Relaxed surfaces of Au4Ti4C3 (P-6m2)

Miller indices refer to the conventional cell with roughly a = 3.1 Å, c = 36.7 Å. A slab's termination, or an adsorbate's site, needn't be the most stable one. Unless it was free, the lattice is the bulk crystal's, which may come from another functional.

A (0001) slab (8 Au, 6 C and 8 Ti atoms), relaxed in r2SCAN with the first 10 atoms held:
22
Lattice="3.067 0 0 -1.5335 2.6561 0 0 0 49.2322" pbc="T T F"
Au 0 0 6.121
Au 0 1.771 8.339
Au 1.534 0.885 10.565
Au 0 1.771 12.802
Au 0 0 15.03
Au 1.534 0.885 17.336
Ti 0 1.771 19.484
C 0 0 20.552
Ti 1.534 0.885 21.9
C 0 1.771 23.102
Ti 0 0 24.306
C 1.534 0.885 25.654
Ti 0 1.771 26.726
Au 0 0 28.981
Ti 0 1.771 31.237
C 1.534 0.885 32.306
Ti 0 0 33.654
C 0 1.771 34.856
Ti 1.534 0.885 36.053
C 0 0 37.413
Ti 0 1.771 38.457
Au 1.534 0.885 40.578

A (0001) slab with F added as an adsorbate (32 Au, 24 C, 1 F and 32 Ti atoms), relaxed in r2SCAN with the first 40 atoms held:
89
Lattice="6.1341 0 0 -3.067 5.3123 0 0 0 49.2322" pbc="T T F"
Au 0 0 6.121
Au 3.067 0 6.121
Au -1.534 2.656 6.121
Au 1.534 2.656 6.121
Au 0 1.771 8.339
Au 3.067 1.771 8.339
Au -1.534 4.427 8.339
Au 1.534 4.427 8.339
Au 1.534 0.885 10.565
Au 4.601 0.885 10.565
Au 0 3.542 10.565
Au 3.067 3.542 10.565
Au 0 1.771 12.802
Au 3.067 1.771 12.802
Au -1.534 4.427 12.802
Au 1.534 4.427 12.802
Au 0 0 15.03
Au 3.067 0 15.03
Au -1.534 2.656 15.03
Au 1.534 2.656 15.03
Au 1.534 0.885 17.336
Au 4.601 0.885 17.336
Au 0 3.542 17.336
Au 3.067 3.542 17.336
Ti 0 1.771 19.484
Ti 3.067 1.771 19.484
Ti -1.534 4.427 19.484
Ti 1.534 4.427 19.484
C 0 0 20.552
C 3.067 0 20.552
C -1.534 2.656 20.552
C 1.534 2.656 20.552
Ti 1.534 0.885 21.9
Ti 4.601 0.885 21.9
Ti 0 3.542 21.9
Ti 3.067 3.542 21.9
C 0 1.771 23.102
C 3.067 1.771 23.102
C -1.534 4.427 23.102
C 1.534 4.427 23.102
Ti 0 0 24.307
Ti 3.067 0 24.307
Ti -1.534 2.656 24.307
Ti 1.534 2.656 24.307
C 1.534 0.885 25.653
C 4.601 0.885 25.653
C 0 3.542 25.653
C 3.067 3.542 25.652
Ti 0 1.771 26.725
Ti 3.067 1.771 26.725
Ti -1.534 4.427 26.725
Ti 1.534 4.427 26.725
Au 0 0 28.975
Au 3.067 0 28.974
Au -1.533 2.656 28.975
Au 1.533 2.656 28.975
Ti 0 1.771 31.226
Ti 3.067 1.771 31.227
Ti -1.534 4.427 31.227
Ti 1.534 4.427 31.227
C 1.534 0.885 32.298
C 4.601 0.885 32.298
C 0 3.542 32.298
C 3.067 3.542 32.297
Ti 0 0 33.643
Ti 3.067 0 33.644
Ti -1.533 2.656 33.643
Ti 1.533 2.656 33.643
C 0 1.771 34.849
C 3.067 1.77 34.847
C -1.533 4.427 34.847
C 1.533 4.427 34.847
Ti 1.53 0.887 36.047
Ti 4.604 0.887 36.047
Ti 0 3.538 36.047
Ti 3.067 3.542 36.043
C 3.067 0 37.399
C 1.535 2.657 37.399
C 4.599 2.657 37.399
C 3.067 5.311 37.399
Ti 3.067 1.773 38.447
Ti -1.536 4.426 38.447
Ti 1.536 4.426 38.447
Ti 0 1.771 38.494
Au 1.544 0.879 40.543
Au 4.59 0.879 40.543
Au 3.067 3.542 40.537
Au 0 3.554 40.543
F 3.067 0 42.197

A (0001) slab with F added as an adsorbate (32 Au, 24 C, 1 F and 32 Ti atoms), relaxed in r2SCAN with the first 40 atoms held:
89
Lattice="6.1341 0 0 -3.067 5.3123 0 0 0 49.2322" pbc="T T F"
Au 0 0 6.121
Au 3.067 0 6.121
Au -1.534 2.656 6.121
Au 1.534 2.656 6.121
Au 0 1.771 8.339
Au 3.067 1.771 8.339
Au -1.534 4.427 8.339
Au 1.534 4.427 8.339
Au 1.534 0.885 10.565
Au 4.601 0.885 10.565
Au 0 3.542 10.565
Au 3.067 3.542 10.565
Au 0 1.771 12.802
Au 3.067 1.771 12.802
Au -1.534 4.427 12.802
Au 1.534 4.427 12.802
Au 0 0 15.03
Au 3.067 0 15.03
Au -1.534 2.656 15.03
Au 1.534 2.656 15.03
Au 1.534 0.885 17.336
Au 4.601 0.885 17.336
Au 0 3.542 17.336
Au 3.067 3.542 17.336
Ti 0 1.771 19.484
Ti 3.067 1.771 19.484
Ti -1.534 4.427 19.484
Ti 1.534 4.427 19.484
C 0 0 20.552
C 3.067 0 20.552
C -1.534 2.656 20.552
C 1.534 2.656 20.552
Ti 1.534 0.885 21.9
Ti 4.601 0.885 21.9
Ti 0 3.542 21.9
Ti 3.067 3.542 21.9
C 0 1.771 23.102
C 3.067 1.771 23.102
C -1.534 4.427 23.102
C 1.534 4.427 23.102
Ti 0 0 24.307
Ti 3.067 0 24.307
Ti -1.534 2.656 24.307
Ti 1.534 2.656 24.307
C 1.534 0.885 25.652
C 4.601 0.885 25.652
C 0 3.542 25.652
C 3.067 3.542 25.652
Ti 0 1.771 26.724
Ti 3.067 1.771 26.724
Ti -1.534 4.427 26.724
Ti 1.534 4.427 26.724
Au 0 0 28.976
Au 3.067 0 28.976
Au -1.534 2.656 28.976
Au 1.534 2.656 28.975
Ti 0 1.771 31.226
Ti 3.067 1.771 31.226
Ti -1.534 4.427 31.227
Ti 1.534 4.427 31.226
C 1.534 0.886 32.297
C 4.601 0.885 32.298
C 0 3.541 32.297
C 3.067 3.541 32.297
Ti -0.001 0 33.643
Ti 3.068 0 33.643
Ti -1.534 2.655 33.643
Ti 1.534 2.656 33.641
C 0 1.77 34.847
C 3.068 1.77 34.847
C -1.534 4.427 34.845
C 1.534 4.427 34.847
Ti 1.534 0.886 36.042
Ti 0.001 3.541 36.042
Ti 3.066 3.541 36.042
Ti 4.601 0.885 36.051
C -0.001 0 37.4
C 3.068 0 37.4
C -1.534 2.655 37.4
C 1.534 2.656 37.388
Ti -1.534 4.427 38.432
Ti 0.016 1.78 38.463
Ti 3.051 1.78 38.463
Ti 1.534 4.408 38.463
Au 1.534 0.85 40.546
Au 4.601 0.885 40.523
Au -0.031 3.559 40.546
Au 3.098 3.559 40.546
F -1.534 4.427 42.248

A (0001) slab with F added as an adsorbate (32 Au, 24 C, 1 F and 32 Ti atoms), relaxed in r2SCAN with the first 40 atoms held:
89
Lattice="6.1341 0 0 -3.067 5.3123 0 0 0 49.2322" pbc="T T F"
Au 0 0 6.121
Au 3.067 0 6.121
Au -1.534 2.656 6.121
Au 1.534 2.656 6.121
Au 0 1.771 8.339
Au 3.067 1.771 8.339
Au -1.534 4.427 8.339
Au 1.534 4.427 8.339
Au 1.534 0.885 10.565
Au 4.601 0.885 10.565
Au 0 3.542 10.565
Au 3.067 3.542 10.565
Au 0 1.771 12.802
Au 3.067 1.771 12.802
Au -1.534 4.427 12.802
Au 1.534 4.427 12.802
Au 0 0 15.03
Au 3.067 0 15.03
Au -1.534 2.656 15.03
Au 1.534 2.656 15.03
Au 1.534 0.885 17.336
Au 4.601 0.885 17.336
Au 0 3.542 17.336
Au 3.067 3.542 17.336
Ti 0 1.771 19.484
Ti 3.067 1.771 19.484
Ti -1.534 4.427 19.484
Ti 1.534 4.427 19.484
C 0 0 20.552
C 3.067 0 20.552
C -1.534 2.656 20.552
C 1.534 2.656 20.552
Ti 1.534 0.885 21.9
Ti 4.601 0.885 21.9
Ti 0 3.542 21.9
Ti 3.067 3.542 21.9
C 0 1.771 23.102
C 3.067 1.771 23.102
C -1.534 4.427 23.102
C 1.534 4.427 23.102
Ti 0 0 24.307
Ti 3.067 0 24.307
Ti -1.534 2.656 24.307
Ti 1.534 2.656 24.307
C 1.534 0.885 25.653
C 4.601 0.885 25.652
C 0 3.541 25.652
C 3.067 3.541 25.652
Ti 0 1.771 26.724
Ti 3.067 1.771 26.724
Ti -1.534 4.427 26.724
Ti 1.534 4.427 26.724
Au 0 0 28.975
Au 3.067 0 28.975
Au -1.534 2.656 28.977
Au 1.534 2.656 28.975
Ti -0.001 1.771 31.228
Ti 3.068 1.771 31.228
Ti -1.534 4.426 31.228
Ti 1.534 4.427 31.227
C 1.534 0.885 32.298
C 4.601 0.885 32.298
C 0 3.542 32.298
C 3.067 3.542 32.298
Ti 3.068 0 33.643
Ti 6.133 0 33.643
Ti -1.534 2.656 33.644
Ti 1.534 2.657 33.643
C 0 1.771 34.847
C 3.067 1.771 34.847
C -1.534 4.427 34.847
C 1.534 4.427 34.847
Ti 1.534 0.885 36.039
Ti 4.601 0.888 36.048
Ti -0.002 3.54 36.048
Ti 3.069 3.54 36.048
C -1.534 2.656 37.403
C 1.534 2.659 37.396
C 0.002 5.311 37.396
C 3.065 5.311 37.396
Ti 1.534 4.427 38.45
Ti 0.016 1.761 38.461
Ti 3.051 1.761 38.461
Ti -1.534 4.446 38.461
Au 4.601 0.893 40.542
Au -0.007 3.538 40.542
Au 3.074 3.538 40.542
Au 1.534 0.885 40.553
F 1.534 0.885 42.602
